Relaxed crystal structures

Rb2RhCl4F (P4/mmm), relaxed in r2SCAN+rVV10:
{"group": "P4/mmm", "cell": {"a": 7.243, "c": 4.091}, "sites": [["Rb", "2e", 0, 0.5, 0.5], ["Rh", "1a", 0, 0, 0], ["Cl", "4j", 0.2293, 0.2293, 0], ["F", "1b", 0, 0, 0.5]]}

Rb2PtCl4F2 (I4/mmm), relaxed in r2SCAN+rVV10:
{"group": "I4/mmm", "cell": {"a": 6.731, "c": 9.529}, "sites": [["Rb", "4d", 0, 0.5, 0.25], ["Pt", "2a", 0, 0, 0], ["Cl", "8h", 0.2435, 0.2435, 0], ["F", "4e", 0, 0, 0.2061]]}

Cs2PtCl4F (P4/mmm), relaxed in r2SCAN+rVV10:
{"group": "P4/mmm", "cell": {"a": 6.943, "c": 10.092}, "sites": [["Cs", "4i", 0, 0.5, 0.2577], ["Pt", "1a", 0, 0, 0], ["Pt", "1b", 0, 0, 0.5], ["Cl", "4j", 0.2369, 0.2369, 0], ["Cl", "4k", 0.2356, 0.2356, 0.5], ["F", "2g", 0, 0, 0.1952]]}

Si2Cl3F (Cm), relaxed in r2SCAN+rVV10:
{"group": "Cm", "cell": {"a": 11.795, "b": 3.979, "c": 6.306, "beta": 86.53}, "sites": [["Si", "2a", 0, 0, 0.0956], ["Si", "2a", 0.4806, 0, 0.9002], ["Cl", "2a", 0.1642, 0, 0.1857], ["Cl", "2a", 0.891, 0, 0.3616], ["Cl", "2a", 0.6099, 0, 0.6693], ["F", "2a", 0.3623, 0, 0.7903]]}

Si3Cl4F4 (P1), relaxed in r2SCAN+rVV10:
{"group": "P1", "cell": {"a": 7.833, "b": 7.861, "c": 3.975, "alpha": 89.47, "beta": 89.38, "gamma": 86.43}, "sites": [["Si", "1a", 0.0484, 0.0642, 0.25], ["Si", "1a", 0.9434, 0.9481, 0.7544], ["Si", "1a", 0.4741, 0.4589, 0.4899], ["Cl", "1a", 0.3083, 0.0149, 0.2451], ["Cl", "1a", 0.9902, 0.3219, 0.2465], ["Cl", "1a", 0.6819, 0.9825, 0.7596], ["Cl", "1a", 0.0159, 0.6931, 0.7585], ["F", "1a", 0.6068, 0.5484, 0.7062], ["F", "1a", 0.3439, 0.3693, 0.7212], ["F", "1a", 0.3748, 0.5955, 0.2671], ["F", "1a", 0.5714, 0.3228, 0.264]]}

Ge2Cl3F (Cm), relaxed in r2SCAN+rVV10:
{"group": "Cm", "cell": {"a": 11.593, "b": 4.25, "c": 6.268, "beta": 88.8}, "sites": [["Ge", "2a", 0, 0, 0.1], ["Ge", "2a", 0.4811, 0, 0.904], ["Cl", "2a", 0.1766, 0, 0.1976], ["Cl", "2a", 0.895, 0, 0.3849], ["Cl", "2a", 0.6171, 0, 0.6684], ["F", "2a", 0.3525, 0, 0.7682]]}

SiF2 (C2/m), relaxed in r2SCAN+rVV10:
{"group": "C2/m", "cell": {"a": 8.91, "b": 4.094, "c": 4.876, "beta": 91.73}, "sites": [["Si", "4i", 0.2299, 0, 0.3789], ["F", "4i", 0.0622, 0, 0.2564], ["F", "4i", 0.3373, 0, 0.1226]]}

Si3Cl4F4 (Cc), relaxed in r2SCAN+rVV10:
{"group": "Cc", "cell": {"a": 13.697, "b": 10.966, "c": 7.923, "beta": 125.23}, "sites": [["Si", "4a", 0, 0.0036, 0], ["Si", "4a", 0.085, 0.4771, 0.2276], ["Si", "4a", 0.1129, 0.0114, 0.3632], ["Cl", "4a", 0.1993, 0.1762, 0.4543], ["Cl", "4a", 0.2353, 0.1279, 0.9827], ["Cl", "4a", 0.3912, 0.3537, 0.9015], ["Cl", "4a", 0.4017, 0.339, 0.39], ["F", "4a", 0.0673, 0.3862, 0.6625], ["F", "4a", 0.0893, 0.3989, 0.0666], ["F", "4a", 0.2053, 0.4613, 0.4449], ["F", "4a", 0.4784, 0.0688, 0.7311]]}

Si3Cl4F6 (P-1), relaxed in r2SCAN+rVV10:
{"group": "P-1", "cell": {"a": 12.462, "b": 11.498, "c": 8.129, "alpha": 69.92, "beta": 81.05, "gamma": 75.14}, "sites": [["Si", "2i", 1.0008, 0.053, 0.1019], ["Si", "2i", 0.9851, 0.0628, 0.5952], ["F", "2i", 0.098, 0.1291, 0.036], ["F", "2i", 0.8866, 0.1558, 0.0927], ["F", "2i", 0.0749, 0.1487, 0.5386], ["F", "2i", 0.8673, 0.1584, 0.5632], ["Si", "2i", 0.3305, -0.0352, 0.9337], ["F", "2i", 0.3689, 0.0727, 0.9678], ["F", "2i", 0.2757, 0.8841, 0.1074], ["F", "2i", 0.4326, 0.8777, 0.8654], ["F", "2i", 0.2423, 0.0239, 0.7934], ["Si", "2i", 0.3471, 0.9737, 0.4243], ["F", "2i", 0.3896, 0.0671, 0.4864], ["F", "2i", 0.3141, 0.8651, 0.5863], ["F", "2i", 0.4404, 0.9172, 0.3034], ["F", "2i", 0.2426, 0.0484, 0.318], ["Si", "2i", 0.8247, 0.4614, -0.0547], ["Cl", "2i", 0.7876, 0.6532, 0.8569], ["Cl", "2i", 0.6824, 0.3966, 0.0031], ["Cl", "2i", 0.9086, 0.402, 0.164], ["Cl", "2i", 0.9212, 0.3968, 0.756], ["Si", "2i", 0.3561, 0.4013, 0.5729], ["Cl", "2i", 0.3071, 0.5922, 0.4875], ["Cl", "2i", 0.2212, 0.3233, 0.6368], ["Cl", "2i", 0.4428, 0.3473, 0.7875], ["Cl", "2i", 0.4526, 0.3434, 0.3789]]}

SiClF2 (P-1), relaxed in r2SCAN:
{"group": "P-1", "cell": {"a": 8.031, "b": 10.803, "c": 4.046, "alpha": 88.54, "beta": 90.53, "gamma": 70.06}, "sites": [["Si", "2i", 0.0361, 0.0428, 0.2474], ["Cl", "2i", 0.3048, 0.0039, 0.2525], ["Cl", "2i", 0.9038, 0.2422, 0.2288], ["Si", "2i", 0.308, 0.3737, 0.5055], ["F", "2i", 0.3859, 0.4586, 0.7247], ["F", "2i", 0.2312, 0.2872, 0.7293], ["F", "2i", 0.1569, 0.4676, 0.2785], ["F", "2i", 0.4583, 0.2822, 0.2917]]}

SiClF2 (P-1), relaxed in r2SCAN+rVV10:
{"group": "P-1", "cell": {"a": 7.78, "b": 10.423, "c": 4.01, "alpha": 88.87, "beta": 90.22, "gamma": 69.11}, "sites": [["Si", "2i", 0.037, 0.0444, 0.2472], ["Cl", "2i", 0.3156, 0.0009, 0.2465], ["Cl", "2i", 0.8982, 0.2525, 0.2305], ["Si", "2i", 0.3145, 0.3678, 0.5044], ["F", "2i", 0.402, 0.4496, 0.729], ["F", "2i", 0.2301, 0.2817, 0.7285], ["F", "2i", 0.1596, 0.4711, 0.2813], ["F", "2i", 0.4665, 0.2694, 0.2813]]}

SiClF2 (P-1), relaxed in r2SCAN+rVV10:
{"group": "P-1", "cell": {"a": 6.232, "b": 12.173, "c": 4.054, "alpha": 80.52, "beta": 89.93, "gamma": 92.95}, "sites": [["Si", "2i", 0.0959, 0.0153, 0.2421], ["Cl", "2i", 0.213, 0.1784, 0.1602], ["Cl", "2i", 0.3389, 0.9067, 0.2943], ["Si", "2i", 0.739, 0.3924, 0.2946], ["F", "2i", 0.9441, 0.3864, 0.516], ["F", "2i", 0.5324, 0.3864, 0.5165], ["F", "2i", 0.7503, 0.5042, 0.0402], ["F", "2i", 0.7278, 0.2923, 0.0995]]}

SiClF2 (P21/c), relaxed in r2SCAN+rVV10:
{"group": "P2_1/a", "cell": {"a": 7.799, "b": 19.6, "c": 4.004, "beta": 90.48}, "sites": [["Si", "4e", 0.0591, 0.0217, 0.2502], ["Cl", "4e", 0.3155, -0.0013, 0.2495], ["Cl", "4e", 0.0227, 0.1251, 0.245], ["Si", "4e", 0.4813, 0.1857, 0.5311], ["F", "4e", 0.5913, 0.234, 0.7577], ["F", "4e", 0.3713, 0.1372, 0.752], ["F", "4e", 0.3602, 0.23, 0.3063], ["F", "4e", 0.6026, 0.1422, 0.3085]]}
